Relaxed crystal structures

La4O4(O2)3 (C2/m), relaxed in r2SCAN+rVV10:
{"group": "C2/m", "cell": {"a": 12.409, "b": 4.09, "c": 8.193, "beta": 90.25}, "sites": [["La", "4i", 0.161, 0, 0.1372], ["La", "4i", 0.1439, 0, 0.6083], ["O", "4i", 0.762, 0, 0.1298], ["O", "4i", 0.7351, 0, 0.619], ["O", "4g", 0, 0.337, 0], ["O", "8j", 0.5385, 0.169, 0.3511]]}

La4O4(O2)3 (C2/m), no spin, relaxed in r2SCAN+rVV10:
{"group": "C2/m", "cell": {"a": 12.463, "b": 4.115, "c": 8.078, "beta": 92.12}, "sites": [["La", "4i", 0.1603, 0, 0.1323], ["La", "4i", 0.1443, 0, 0.6066], ["O", "4i", 0.7612, 0, 0.1321], ["O", "4i", 0.7346, 0, 0.617], ["O", "4g", 0, 0.339, 0], ["O", "8j", 0.5327, 0.1682, 0.3281]]}

LaO(O2) (C2/m), relaxed in r2SCAN+rVV10:
{"group": "C2/m", "cell": {"a": 12.484, "b": 4.06, "c": 4.169, "beta": 90.69}, "sites": [["La", "4i", 0.1524, 0, 0.7488], ["O", "4i", 0.7435, 0, 0.7499], ["O", "8j", 0.4567, 0.1624, 0.7762]]}

LaO(O3) (Pmn21), relaxed in r2SCAN+rVV10:
{"group": "Pmn2_1", "cell": {"a": 4.2, "b": 7.932, "c": 4.195}, "sites": [["La", "2a", 0, 0.1512, 0], ["O", "2a", 0, 0.0022, 0.5002], ["O", "2a", 0, 0.3611, 0.4988], ["O", "2a", 0, 0.5037, 0.3325], ["O", "2a", 0, 0.6451, 0.5095]]}

La2O2(O2) (P-1), relaxed in r2SCAN+rVV10:
{"group": "P-1", "cell": {"a": 4.353, "b": 3.939, "c": 6.828, "alpha": 97.46, "beta": 111.79, "gamma": 89.77}, "sites": [["La", "2i", 0.3595, 0.2888, 0.1914], ["O", "2i", 0.7771, 0.2579, 0.0447], ["O", "2i", 0.4876, 0.1613, 0.5623]]}

La2O2(O2) (Immm), relaxed in r2SCAN+rVV10:
{"group": "Immm", "cell": {"a": 3.729, "b": 4.386, "c": 11.963}, "sites": [["La", "4i", 0, 0, 0.3518], ["O", "4g", 0, 0.3295, 0], ["O", "4j", 0.5, 0, 0.2299]]}

La2O2(O2) (Immm), relaxed in r2SCAN:
{"group": "Immm", "cell": {"a": 3.738, "b": 4.418, "c": 12.003}, "sites": [["La", "4i", 0, 0, 0.3513], ["O", "4g", 0, 0.331, 0], ["O", "4j", 0.5, 0, 0.2301]]}

La6O6(O2)5 (C2/m), relaxed in r2SCAN+rVV10:
{"group": "C2/m", "cell": {"a": 12.474, "b": 4.084, "c": 12.313, "beta": 89.64}, "sites": [["La", "4i", 0.1599, 0, 0.092], ["La", "4i", 0.1512, 0, 0.4147], ["La", "4i", 0.1455, 0, 0.7431], ["O", "4i", 0.7608, 0, 0.0858], ["O", "4i", 0.7403, 0, 0.4177], ["O", "4i", 0.737, 0, 0.7456], ["O", "4g", 0, 0.3364, 0], ["O", "8j", 0.5395, 0.1685, 0.2318], ["O", "8j", 0.4475, 0.1621, 0.4165]]}

LaO(O2) (Pmmn), relaxed in r2SCAN+rVV10:
{"group": "Pmmn", "origin": 2, "cell": {"a": 4.226, "b": 4.049, "c": 6.312}, "sites": [["La", "2a", 0.25, 0.25, 0.1909], ["O", "2b", 0.25, 0.75, 0.9782], ["O", "4f", 0.4072, 0.25, 0.6126]]}
